Relaxed point defects in La2MgTiO6 (P21/c)

Each is one defect in a periodic cell, named by the atoms that it adds and removes. Nearby atoms may have rearranged, and its site needn't be the most stable one. Unless it was free, the lattice is the bulk crystal's, which may come from another functional.

One O vacancy (La16Mg8O47Ti8), relaxed in r2SCAN+U:
79
Lattice="-11.1212 0 -0.0043 -5.5534 5.5912 7.8668 11.1068 0 -15.7335" pbc="T T T"
O -0.43 0.116 -13.721
O 5.11 0.08 -13.706
O 1.531 1.156 -12.104
O 7.085 1.16 -12.115
Ti -0.013 0.002 -11.802
Mg 2.763 2.784 -11.801
Mg 8.318 2.794 -11.795
O -1.175 1.559 -11.466
O 4.396 1.558 -11.465
La -2.752 0.2 -9.841
La 2.802 0.179 -9.833
O -3.235 2.708 -9.78
O 2.339 2.699 -9.777
La -0.045 2.978 -9.828
La 5.504 2.98 -9.832
O -1.249 1.641 -8.188
O 4.311 1.626 -8.186
O -1.623 4.348 -8.208
O 3.929 4.35 -8.199
Mg -0.014 0.005 -7.866
Ti -2.782 2.813 -7.866
Ti 2.771 2.793 -7.862
Mg -0.017 5.585 -7.866
O -3.954 1.244 -7.53
O 1.613 1.234 -7.533
O -4.31 4.012 -7.547
O 1.232 3.961 -7.546
O -2.36 2.907 -5.953
O 3.212 2.897 -5.954
O -6 0.084 -5.852
La -5.521 2.615 -5.915
La 0.026 2.619 -5.901
La -2.816 5.414 -5.879
La 2.734 5.412 -5.892
O -0.457 0.101 -5.847
O -4.024 1.164 -4.267
O 1.528 1.163 -4.267
O -4.423 4.023 -4.264
O 1.15 4.024 -4.261
Ti -5.566 0.004 -3.937
Ti -0.017 0.005 -3.937
Mg -2.79 2.796 -3.93
Mg 2.772 2.79 -3.934
Ti -0.007 5.574 -3.918
O -6.721 1.558 -3.614
O -1.171 1.559 -3.599
O -7.116 4.426 -3.613
O -1.559 4.429 -3.613
La -8.314 0.161 -1.996
La -2.752 0.175 -1.978
La -5.611 2.978 -1.965
O -5.136 5.49 -2.02
O 0.428 5.481 -2.014
O -8.783 2.653 -1.912
O -3.241 2.691 -1.912
La -0.032 2.947 -1.93
O -6.851 1.594 -0.315
O -1.275 1.612 -0.318
O -1.645 4.35 -0.32
O -7.196 4.388 -0.336
Mg -0.023 0.003 0
Ti -8.334 2.797 -0.014
Ti -2.801 2.79 0.005
Mg -0.007 5.583 0
O -3.964 1.235 0.346
O -9.907 3.927 0.316
O -4.349 3.953 0.32
O -7.95 2.81 1.898
O -2.382 2.89 1.918
La -5.528 2.598 1.978
La -11.114 2.65 1.988
La -8.391 5.4 1.964
La -2.825 5.406 1.967
O -9.951 4.037 3.609
O -4.411 4.031 3.609
O -12.648 4.41 4.237
O -7.108 4.417 4.233
O -10.688 5.501 5.843
O -5.143 5.505 5.847
